Relaxed point defects in Cu2Cd3Ge2S8 (P-4)

Each is one defect in a periodic cell, named by the atoms that it adds and removes. Nearby atoms may have rearranged, and its site needn't be the most stable one. Unless it was free, the lattice is the bulk crystal's, which may come from another functional.

One S vacancy (Cd12Cu8Ge8S31, charge +2), relaxed in r2SCAN:
59
Lattice="10.8148 0 0 0 10.8148 0 0 0 11.2704" pbc="T T T"
Cd 10.775 0.019 0.004
Cd 2.718 2.753 0.008
Cd 0.089 5.413 0.009
Cd 8.17 2.674 0.054
S 6.732 1.337 1.646
S 1.348 1.402 1.646
S 6.791 6.712 1.635
S 3.947 9.498 1.611
S 9.394 9.48 1.643
S 9.506 4.101 1.675
S 4.069 4.163 1.683
S 1.381 6.849 1.752
Ge 3.348 6.112 2.523
Cu 10.326 2.256 2.619
Cu 5.223 7.971 2.865
Ge 2.658 0.036 2.972
Cu 5.484 2.802 2.954
Ge 8.139 5.418 3.01
Cu 10.772 8.191 3.036
Ge 7.965 10.718 2.964
S 4.115 1.283 4.057
S 6.552 9.472 4.106
S 9.375 1.041 4.209
S 6.719 4.253 4.218
S 9.594 6.579 4.185
S 1.24 9.721 4.214
S 4.168 6.606 4.431
Cd 8.085 8.065 5.619
Cd 8.108 2.697 5.677
Cd 2.626 8.249 5.719
Cd 3.012 2.259 6.02
S 1.087 1.222 7.102
S 6.59 1.269 7.114
S 4.235 4.108 7.123
S 9.652 4.13 7.072
S 1.219 6.695 7.11
S 6.598 6.672 7.128
S 9.576 9.494 7.084
S 4.223 9.567 7.146
Cu 8.166 5.411 8.248
Cu 2.696 0.039 8.271
Ge 5.466 2.708 8.337
Ge 10.795 2.718 8.312
Cu 2.737 5.411 8.274
Ge 5.417 8.109 8.309
Ge 10.79 8.096 8.276
Cu 8.109 10.789 8.263
S 9.452 1.373 9.61
S 1.358 4.033 9.612
S 6.849 3.996 9.616
S 4.068 6.781 9.642
S 9.513 6.754 9.646
S 6.753 9.429 9.631
S 1.273 9.488 9.588
S 4.073 1.408 9.653
Cd 5.499 5.373 11.168
Cd 8.125 8.087 11.246
Cd 2.628 8.163 11.164
Cd 5.407 10.793 11.245

One S vacancy (Cd12Cu8Ge8S31), relaxed in r2SCAN:
59
Lattice="10.8148 0 0 0 10.8148 0 0 0 11.2704" pbc="T T T"
Cd 8.134 2.71 0.023
Cd 2.778 2.764 0.033
Cd 5.403 5.44 0.026
Cd 0.098 5.484 0.014
Cd 2.688 8.071 0.029
S 1.352 1.375 1.616
S 6.767 1.351 1.646
S 9.472 4.121 1.636
S 4.019 4.162 1.638
S 4.007 9.519 1.639
S 1.382 6.774 1.688
S 6.803 6.784 1.661
S 9.421 9.491 1.657
Cu 10.402 2.35 2.606
Cu 5.416 2.802 2.863
Ge 2.652 0.002 2.961
Ge 8.111 5.428 2.991
Cu 0.019 8.123 2.966
Cu 5.394 8.128 2.959
Ge 8.049 10.784 2.977
Ge 2.547 5.25 3.265
S 4.103 1.275 4.047
S 4.135 6.64 4.117
S 9.468 1.136 4.204
S 6.681 4.24 4.168
S 9.577 6.575 4.171
S 6.645 9.609 4.186
S 1.257 9.663 4.202
Cd 8.096 2.735 5.63
Cd 2.773 8.107 5.583
Cd 8.127 8.092 5.608
Cd 2.956 2.372 5.918
S 1.113 1.252 7.091
S 6.613 1.309 7.124
S 4.223 4.137 7.119
S 9.621 4.136 7.098
S 1.243 6.72 7.091
S 6.621 6.705 7.111
S 9.601 9.519 7.111
S 4.215 9.556 7.106
Cu 2.687 0.01 8.253
Ge 5.451 2.734 8.339
Ge 10.802 2.731 8.313
Cu 2.714 5.42 8.295
Cu 8.135 5.427 8.28
Ge 0.025 8.116 8.279
Ge 5.417 8.129 8.287
Cu 8.111 10.806 8.289
S 4.067 1.4 9.615
S 9.466 1.387 9.624
S 1.342 4.02 9.626
S 4.085 6.806 9.618
S 9.51 6.785 9.614
S 1.352 9.444 9.624
S 6.744 9.443 9.642
S 6.769 4.059 9.655
Cd 5.394 0.012 11.261
Cd 8.145 8.097 11.256
Cd 10.801 10.796 11.253

One S vacancy (Cd12Cu8Ge8S31, charge +1, atomic moments summing to 0.8 μB), relaxed in r2SCAN:
59
Lattice="10.8148 0 0 0 10.8148 0 0 0 11.2704" pbc="T T T"
Cd 8.15 2.679 0.049
Cd 2.734 2.754 0.005
Cd 0.095 5.435 0.005
S 6.737 1.329 1.649
S 1.334 1.387 1.628
S 6.816 6.706 1.638
S 3.943 9.525 1.618
S 9.38 9.477 1.649
S 4.057 4.062 1.683
S 9.494 4.097 1.66
S 1.282 6.847 1.725
Ge 3.494 6.265 2.29
Cu 10.337 2.274 2.613
Cu 5.307 8.033 2.912
Ge 2.638 0.029 2.969
Cu 5.481 2.777 2.954
Ge 8.137 5.407 3.008
Cu 10.761 8.185 3.032
Ge 7.989 10.738 2.972
S 4.106 1.257 4.067
S 6.58 9.529 4.148
S 9.404 1.065 4.213
S 6.713 4.241 4.214
S 9.578 6.572 4.198
S 1.232 9.712 4.224
S 4.156 6.562 4.359
Cd 8.075 8.059 5.622
Cd 2.674 8.171 5.626
Cd 8.102 2.697 5.665
Cd 3.019 2.26 6.016
S 1.075 1.233 7.079
S 6.59 1.271 7.113
S 4.227 4.108 7.137
S 9.637 4.13 7.073
S 1.224 6.704 7.106
S 6.586 6.67 7.129
S 4.211 9.539 7.117
S 9.571 9.498 7.08
Cu 2.687 0.024 8.222
Ge 5.465 2.707 8.343
Ge 10.786 2.718 8.306
Cu 2.728 5.42 8.291
Cu 8.155 5.418 8.251
Ge 5.394 8.101 8.309
Ge 10.796 8.102 8.266
Cu 8.102 10.783 8.269
S 4.057 1.391 9.621
S 9.445 1.373 9.611
S 1.341 4.019 9.608
S 6.829 4.013 9.623
S 9.506 6.759 9.624
S 6.737 9.425 9.633
S 1.288 9.491 9.572
S 4.062 6.788 9.656
Cd 5.442 5.328 11.226
Cd 2.579 8.137 11.208
Cd 8.121 8.076 11.241
Cd 5.389 10.8 11.246
Cd 10.768 10.811 11.267
